Relaxed crystal structures

CsVTeO6 (Ima2), relaxed in r2SCAN+U:
{"group": "Ima2", "cell": {"a": 7.117, "b": 9.889, "c": 7.3}, "sites": [["Te", "4a", 0, 0, 0], ["V", "4b", 0.25, 0.2396, 0.2842], ["Cs", "4b", 0.25, 0.6197, 0.0088], ["O", "4b", 0.25, 0.9216, -0.0006], ["O", "4b", 0.25, 0.3145, -0.0064], ["O", "8c", 0.0623, 0.1259, 0.1883], ["O", "8c", 0.064, 0.1261, 0.8113]]}

Li2VTeO6 (P1), relaxed in r2SCAN+U:
{"group": "P1", "cell": {"a": 5.537, "b": 5.721, "c": 5.537, "alpha": 52.49, "beta": 55.91, "gamma": 53.88}, "sites": [["Te", "1a", 0.16, 0.16, 0.16], ["V", "1a", 0.8255, 0.861, 0.8538], ["Li", "1a", 0.3567, 0.4142, 0.348], ["Li", "1a", 0.6387, 0.6253, 0.6594], ["O", "1a", 0.5671, 0.9252, 0.2325], ["O", "1a", 0.2122, 0.5443, 0.9854], ["O", "1a", 0.9477, 0.1935, 0.5777], ["O", "1a", 0.4231, 0.0698, 0.7876], ["O", "1a", 0.7869, 0.4556, 0.0325], ["O", "1a", 0.0496, 0.8003, 0.4308]]}

Li3VTe2O9 (P-1), relaxed in r2SCAN+U:
{"group": "P-1", "cell": {"a": 5.269, "b": 15.108, "c": 7.217, "alpha": 136.69, "beta": 85.72, "gamma": 105.12}, "sites": [["V", "2i", 0.8812, 0.7539, 0.974], ["Te", "2i", 0.5555, 0.1233, 0.9829], ["Te", "2i", 0.2112, 0.4481, 1.0082], ["Li", "2i", 0.8913, 0.9255, 0.5475], ["Li", "2i", 0.5943, 0.2145, 0.6608], ["Li", "2i", 0.2604, 0.5053, 0.5948], ["O", "2i", 0.2588, 0.8231, 0.1732], ["O", "2i", 0.9262, 0.2204, 0.2037], ["O", "2i", 0.5811, 0.5394, 0.2144], ["O", "2i", 0.8167, 0.9082, 0.2329], ["O", "2i", 0.4068, 0.3458, 0.2457], ["O", "2i", 0.1371, 0.6189, 0.2052], ["O", "2i", 0.7705, 0.728, 0.2176], ["O", "2i", 0.4209, 0.0521, 0.2841], ["O", "2i", 0.0666, 0.4432, 0.2454]]}

Li2VTe2O9 (P-1), relaxed in r2SCAN+U:
{"group": "P-1", "cell": {"a": 5.19, "b": 13.355, "c": 7.586, "alpha": 40.57, "beta": 91.24, "gamma": 101.58}, "sites": [["V", "2i", 0.8805, 0.8017, 0.9655], ["Te", "2i", 0.5763, 0.1329, 0.962], ["Te", "2i", 0.218, 0.4367, 1.0043], ["Li", "2i", 0.7754, 0.531, 0.5608], ["Li", "2i", 0.3792, 0.85, 0.5863], ["O", "2i", 0.1444, 0.6791, 0.24], ["O", "2i", 0.8358, 0.0343, 0.202], ["O", "2i", 0.5078, 0.3596, 0.2169], ["O", "2i", 0.6935, 0.7644, 0.2297], ["O", "2i", 0.4004, 0.1082, 0.2238], ["O", "2i", 0.0501, 0.4503, 0.2143], ["O", "2i", 0.6667, 0.5748, 0.2132], ["O", "2i", 0.3408, 0.9074, 0.2243], ["O", "2i", 1.0016, 0.2281, 0.2406]]}

Li2VTe2O9 (P-1), relaxed in r2SCAN+U:
{"group": "P-1", "cell": {"a": 5.08, "b": 13.784, "c": 5.219, "alpha": 105.21, "beta": 101.58, "gamma": 99.85}, "sites": [["V", "2i", 0.9013, 0.7723, 1.0084], ["Te", "2i", 0.5481, 0.1117, -0.0051], ["Te", "2i", 0.2264, 0.4407, 0.0023], ["Li", "2i", 0.0931, 0.0544, 0.3563], ["Li", "2i", 0.4358, 0.7092, 0.3892], ["O", "2i", 0.2716, 0.8121, 0.2122], ["O", "2i", 0.9131, 0.1471, 0.2123], ["O", "2i", 0.6075, 0.487, 0.2236], ["O", "2i", 0.8088, 0.9071, 0.2396], ["O", "2i", 0.4379, 0.2239, 0.217], ["O", "2i", 0.1475, 0.5693, 0.2133], ["O", "2i", 0.757, 0.6926, 0.2204], ["O", "2i", 0.4118, 0.0244, 0.2114], ["O", "2i", 0.1085, 0.3586, 0.2182]]}

LiVTe2O9 (P-1), relaxed in r2SCAN+U:
{"group": "P-1", "cell": {"a": 5.101, "b": 13.534, "c": 7.845, "alpha": 141.19, "beta": 75.88, "gamma": 100.5}, "sites": [["V", "2i", 0.9007, 0.7519, 0.9382], ["Te", "2i", 0.556, 0.1085, -0.0102], ["Te", "2i", 0.2266, 0.4382, -0.0048], ["Li", "2i", 0.2725, 0.8496, 0.3938], ["O", "2i", 0.169, 0.8777, 0.2023], ["O", "2i", 0.8345, 0.2268, 0.2252], ["O", "2i", 0.5069, 0.5612, 0.2274], ["O", "2i", 0.7145, 0.9601, 0.2139], ["O", "2i", 0.3631, 0.3052, 0.2338], ["O", "2i", 0.0619, 0.6387, 0.2097], ["O", "2i", 0.6757, 0.7623, 0.2068], ["O", "2i", 0.337, 0.0974, 0.2193], ["O", "2i", 0.0159, 0.4354, 0.2313]]}

Li5V3Te7O30 (P1), relaxed in r2SCAN+U:
{"group": "P1", "cell": {"a": 8.863, "b": 13.673, "c": 6.728, "alpha": 51.52, "beta": 119.02, "gamma": 109.66}, "sites": [["V", "1a", 0.986, 0.0135, 0.97], ["V", "1a", 0.5932, 0.1943, 0.0118], ["V", "1a", 0.4563, 0.6019, 0.0118], ["Te", "1a", 0.2002, 0.3984, 0.0237], ["Te", "1a", 0.7895, 0.598, 0.0175], ["Te", "1a", 0.3959, 0.7978, 0.0114], ["Te", "1a", 0.272, 0.1931, 0.0333], ["Te", "1a", 0.8579, 0.3945, 0.0178], ["Te", "1a", 0.0588, 0.8013, 0.018], ["Te", "1a", 0.6676, 0.0019, 0.0187], ["Li", "1a", 0.0098, 0.0974, 0.3931], ["Li", "1a", 0.6104, 0.297, 0.4069], ["Li", "1a", 0.8351, 0.7003, 0.4102], ["Li", "1a", 0.4211, 0.9041, 0.4077], ["Li", "1a", 0.4449, 0.4975, 0.6298], ["O", "1a", 0.225, 0.0166, 0.2272], ["O", "1a", 0.8274, 0.2164, 0.2289], ["O", "1a", 0.4298, 0.41, 0.2446], ["O", "1a", 0.0285, 0.6197, 0.239], ["O", "1a", 0.6401, 0.8174, 0.2275], ["O", "1a", 0.911, 0.9984, 0.2208], ["O", "1a", 0.5062, 0.1933, 0.2494], ["O", "1a", 0.1034, 0.3892, 0.2416], ["O", "1a", 0.7016, 0.5971, 0.227], ["O", "1a", 0.3095, 0.8015, 0.2298], ["O", "1a", 1.0043, 0.826, 0.222], ["O", "1a", 0.6059, 0.015, 0.2366], ["O", "1a", 0.1864, 0.2136, 0.2257], ["O", "1a", 0.8044, 0.4155, 0.242], ["O", "1a", 0.4146, 0.6212, 0.2413], ["O", "1a", 0.0355, 0.176, 0.7937], ["O", "1a", 0.6278, 0.3838, 0.7999], ["O", "1a", 0.2361, 0.5757, 0.8072], ["O", "1a", 0.8254, 0.7799, 0.7917], ["O", "1a", 0.43, 0.978, 0.7989], ["O", "1a", 0.7585, 0.0112, 0.7939], ["O", "1a", 0.362, 0.2065, 0.8096], ["O", "1a", 0.9545, 0.4076, 0.7952], ["O", "1a", 0.5545, 0.5999, 0.7992], ["O", "1a", 0.1488, 0.8045, 0.8018], ["O", "1a", 0.0427, 0.9815, 0.7834], ["O", "1a", 0.6489, 0.1793, 0.7934], ["O", "1a", 0.2579, 0.3768, 0.8063], ["O", "1a", 0.8589, 0.5791, 0.806], ["O", "1a", 0.4399, 0.7794, 0.7857]]}

Li5V3Te7O30 (P1), relaxed in r2SCAN:
{"group": "P1", "cell": {"a": 8.865, "b": 13.664, "c": 6.723, "alpha": 51.56, "beta": 118.95, "gamma": 109.64}, "sites": [["V", "1a", 0.986, 0.0135, 0.97], ["V", "1a", 0.5937, 0.1945, 0.0088], ["V", "1a", 0.4564, 0.6023, 0.0099], ["Te", "1a", 0.2012, 0.3981, 0.0232], ["Te", "1a", 0.7896, 0.598, 0.0159], ["Te", "1a", 0.3955, 0.7977, 0.01], ["Te", "1a", 0.2733, 0.1927, 0.033], ["Te", "1a", 0.8587, 0.3943, 0.0169], ["Te", "1a", 0.0586, 0.8016, 0.0162], ["Te", "1a", 0.6678, 0.0018, 0.0164], ["Li", "1a", 0.0104, 0.0972, 0.3931], ["Li", "1a", 0.611, 0.2977, 0.4043], ["Li", "1a", 0.835, 0.7002, 0.4088], ["Li", "1a", 0.4207, 0.9043, 0.4058], ["Li", "1a", 0.4453, 0.4971, 0.6284], ["O", "1a", 0.2275, 0.0165, 0.2263], ["O", "1a", 0.8275, 0.2163, 0.2276], ["O", "1a", 0.4304, 0.4101, 0.2437], ["O", "1a", 0.0282, 0.6199, 0.2373], ["O", "1a", 0.64, 0.8174, 0.226], ["O", "1a", 0.9116, 0.9985, 0.2191], ["O", "1a", 0.5077, 0.1938, 0.2471], ["O", "1a", 0.104, 0.3891, 0.2406], ["O", "1a", 0.7013, 0.5967, 0.2258], ["O", "1a", 0.3092, 0.8014, 0.2287], ["O", "1a", 0.0041, 0.826, 0.2211], ["O", "1a", 0.6068, 0.0165, 0.2338], ["O", "1a", 0.1877, 0.2133, 0.2256], ["O", "1a", 0.8044, 0.4154, 0.2405], ["O", "1a", 0.4152, 0.6208, 0.2397], ["O", "1a", 0.0371, 0.1759, 0.7937], ["O", "1a", 0.6288, 0.3832, 0.7989], ["O", "1a", 0.2371, 0.5755, 0.806], ["O", "1a", 0.8252, 0.7798, 0.7903], ["O", "1a", 0.4299, 0.978, 0.7974], ["O", "1a", 0.7587, 0.0119, 0.7905], ["O", "1a", 0.3636, 0.2071, 0.8077], ["O", "1a", 0.9556, 0.4071, 0.7948], ["O", "1a", 0.5548, 0.5997, 0.7977], ["O", "1a", 0.1485, 0.8041, 0.8007], ["O", "1a", 0.0428, 0.9814, 0.7821], ["O", "1a", 0.6486, 0.1802, 0.7914], ["O", "1a", 0.2592, 0.3765, 0.8059], ["O", "1a", 0.8592, 0.5788, 0.8047], ["O", "1a", 0.4397, 0.7788, 0.7843]]}

Li5V3Te7O30 (P1), relaxed in r2SCAN+U:
{"group": "P1", "cell": {"a": 13.31, "b": 7.27, "c": 5.253, "alpha": 86.44, "beta": 100.51, "gamma": 74.69}, "sites": [["V", "1a", 0, 0, 0], ["V", "1a", 0.1957, 0.4021, 0.6129], ["V", "1a", 0.5962, 0.7027, 0.8123], ["Te", "1a", 0.3994, 0.8022, 0.2028], ["Te", "1a", 0.5952, 0.2016, 0.8055], ["Te", "1a", 0.7947, 0.6048, 0.4077], ["Te", "1a", -0.0015, 0.4973, 0.012], ["Te", "1a", 0.195, 0.9035, 0.6031], ["Te", "1a", 0.3909, 0.3071, 0.2012], ["Te", "1a", 0.8001, 0.1024, 0.4095], ["Li", "1a", -0.0012, 0.7892, 0.5734], ["Li", "1a", 0.1937, 0.199, 0.1987], ["Li", "1a", 0.3994, 0.5833, 0.7661], ["Li", "1a", 0.5934, 0.9776, 0.3876], ["Li", "1a", 0.7953, 0.3871, 0.9598], ["O", "1a", 0.0346, 0.7396, 0.019], ["O", "1a", 0.2395, 0.1264, 0.6071], ["O", "1a", 0.4468, 0.5242, 0.2185], ["O", "1a", 0.6419, 0.9335, 0.8055], ["O", "1a", 0.8471, 0.3311, 0.4034], ["O", "1a", 0.869, 0.6247, 0.1255], ["O", "1a", 0.0698, 0.0169, 0.7425], ["O", "1a", 0.2698, 0.4181, 0.3259], ["O", "1a", 0.4693, 0.8167, 0.9269], ["O", "1a", 0.6712, 0.2246, 0.5211], ["O", "1a", 0.076, 0.4072, 0.3536], ["O", "1a", 0.2753, 0.7919, 0.9492], ["O", "1a", 0.475, 0.1892, 0.539], ["O", "1a", 0.6766, 0.6104, 0.1349], ["O", "1a", 0.8748, 0.0102, 0.7531], ["O", "1a", 0.9455, 0.2781, 0.9735], ["O", "1a", 0.7428, 0.882, 0.3715], ["O", "1a", 0.5457, 0.4691, 0.7797], ["O", "1a", 0.3406, 0.0775, 0.1714], ["O", "1a", 0.146, 0.6834, 0.585], ["O", "1a", 0.121, 0.3755, 0.8842], ["O", "1a", 0.9205, 0.9776, 0.2803], ["O", "1a", 0.7226, 0.5719, 0.6695], ["O", "1a", 0.5192, 0.1674, 0.0817], ["O", "1a", 0.3211, 0.7697, 0.4725], ["O", "1a", 0.9229, 0.6078, 0.6509], ["O", "1a", 0.7224, 0.2047, 0.0542], ["O", "1a", 0.5209, 0.7941, 0.4544], ["O", "1a", 0.3226, 0.3975, 0.8473], ["O", "1a", 0.1168, 1.0028, 0.2496]]}

TeO3 (R-3), no spin, relaxed in r2SCAN+U:
{"group": "R-3", "cell": {"a": 5.172, "c": 15.103}, "sites": [["Te", "6c", 0, 0, 0.167], ["O", "18f", 0.3338, 0.046, 0.2383]]}

Li5V3Te7O30 (P1), relaxed in r2SCAN+U:
{"group": "P1", "cell": {"a": 8.891, "b": 13.47, "c": 4.759, "alpha": 90.81, "beta": 88.7, "gamma": 109.84}, "sites": [["V", "1a", 0.992, 0.005, 0.97], ["V", "1a", 0.5881, 0.1927, -0.0191], ["V", "1a", 0.4667, 0.5983, -0.0103], ["Te", "1a", 0.1906, 0.4046, -0.037], ["Te", "1a", 0.7904, 0.6028, -0.0114], ["Te", "1a", 0.3926, 0.7941, -0.0079], ["Te", "1a", 0.2644, 0.2024, 0.0082], ["Te", "1a", 0.8483, 0.3961, -0.0206], ["Te", "1a", 0.0626, 0.8089, -0.0158], ["Te", "1a", 0.6632, 0.0021, -0.0057], ["Li", "1a", 0.8879, 0.1989, 0.4626], ["Li", "1a", 0.5349, 0.3819, 0.4987], ["Li", "1a", 0.1607, 0.5987, 0.4906], ["Li", "1a", 0.7052, 0.7886, 0.4804], ["Li", "1a", 0.3124, 0.0171, 0.4768], ["O", "1a", 0.1696, 0.0763, 0.2185], ["O", "1a", 0.7678, 0.2728, 0.2025], ["O", "1a", 0.3691, 0.4775, 0.1925], ["O", "1a", 0.9792, 0.6796, 0.2056], ["O", "1a", 0.5818, 0.871, 0.2123], ["O", "1a", 0.8551, 0.0536, 0.2083], ["O", "1a", 0.4484, 0.2574, 0.2201], ["O", "1a", 0.0441, 0.4523, 0.1981], ["O", "1a", 0.6524, 0.6556, 0.2121], ["O", "1a", 0.2556, 0.8592, 0.2056], ["O", "1a", 0.9555, 0.8828, 0.2059], ["O", "1a", 0.5477, 0.0732, 0.2142], ["O", "1a", 0.1359, 0.2773, 0.1973], ["O", "1a", 0.7448, 0.4753, 0.2161], ["O", "1a", 0.3396, 0.6748, 0.2165], ["O", "1a", 0.0817, 0.1238, 0.7746], ["O", "1a", 0.673, 0.328, 0.7564], ["O", "1a", 0.2686, 0.5256, 0.7452], ["O", "1a", 0.8771, 0.7312, 0.7609], ["O", "1a", 0.4779, 0.9224, 0.77], ["O", "1a", 0.8074, 0.9499, 0.7712], ["O", "1a", 0.4004, 0.1476, 0.7781], ["O", "1a", -0.0069, 0.3436, 0.7516], ["O", "1a", 0.606, 0.5499, 0.7632], ["O", "1a", 0.1999, 0.7495, 0.7615], ["O", "1a", 0.1076, 0.9323, 0.7586], ["O", "1a", 0.7045, 0.1243, 0.7617], ["O", "1a", 0.3064, 0.3253, 0.7583], ["O", "1a", 0.9094, 0.5291, 0.7685], ["O", "1a", 0.502, 0.7218, 0.7662]]}

Li5V3Te7O30 (P1), relaxed in r2SCAN+U:
{"group": "P1", "cell": {"a": 5.138, "b": 8.955, "c": 13.362, "alpha": 104.03, "beta": 98.62, "gamma": 105.5}, "sites": [["Li", "1a", 0, 0, 0], ["Li", "1a", 0.0652, 0.3086, 0.8424], ["Li", "1a", 0.1865, 0.5965, 0.1958], ["Li", "1a", 0.5949, 0.7872, 0.5944], ["Li", "1a", 0.6745, 0.0978, 0.447], ["V", "1a", 0.0113, 0.8006, 0.4171], ["V", "1a", 0.2801, 0.4081, 0.6135], ["V", "1a", 0.6239, 0.2876, 0.0255], ["Te", "1a", 0.0535, 0.4835, 0.4275], ["Te", "1a", 0.229, 0.0726, 0.6147], ["Te", "1a", 0.4278, 0.6736, 0.8146], ["Te", "1a", 0.4376, 0.0176, 0.8257], ["Te", "1a", 0.6335, 0.6105, 0.0164], ["Te", "1a", 0.8414, 0.8823, 0.2247], ["Te", "1a", 0.8521, 0.2126, 0.2161], ["O", "1a", 0.1015, 0.7893, 0.279], ["O", "1a", 0.1064, 0.0982, 0.2572], ["O", "1a", 0.1222, 0.4298, 0.282], ["O", "1a", 0.1689, 0.1069, 0.76], ["O", "1a", 0.1735, 0.4629, 0.7531], ["O", "1a", 0.1811, 0.7951, 0.781], ["O", "1a", 0.298, 0.6954, 0.4662], ["O", "1a", 0.3243, 0.0017, 0.4832], ["O", "1a", 0.3329, 0.0748, 0.9546], ["O", "1a", 0.3474, 0.405, 0.4861], ["O", "1a", 0.3503, 0.6914, 0.9548], ["O", "1a", 0.3784, 0.3955, 0.9773], ["O", "1a", 0.4914, 0.29, 0.6493], ["O", "1a", 0.5106, 0.9904, 0.6837], ["O", "1a", 0.5207, 0.6244, 0.6793], ["O", "1a", 0.5428, 0.6737, 0.1557], ["O", "1a", 0.5701, 0.2918, 0.1569], ["O", "1a", 0.5877, 0.9965, 0.186], ["O", "1a", 0.6902, 0.8973, 0.8616], ["O", "1a", 0.7246, 0.6041, 0.88], ["O", "1a", 0.7285, 0.217, 0.8897], ["O", "1a", 0.7595, 0.9, 0.3609], ["O", "1a", 0.7843, 0.2645, 0.3594], ["O", "1a", 0.7951, 0.5927, 0.3895], ["O", "1a", 0.8861, 0.5042, 0.0592], ["O", "1a", 0.9081, 0.8271, 0.0806], ["O", "1a", 0.9228, 0.192, 0.0811], ["O", "1a", 0.9379, 0.875, 0.5589], ["O", "1a", 0.9691, 0.4678, 0.5587], ["O", "1a", 0.9973, 0.1953, 0.5784]]}
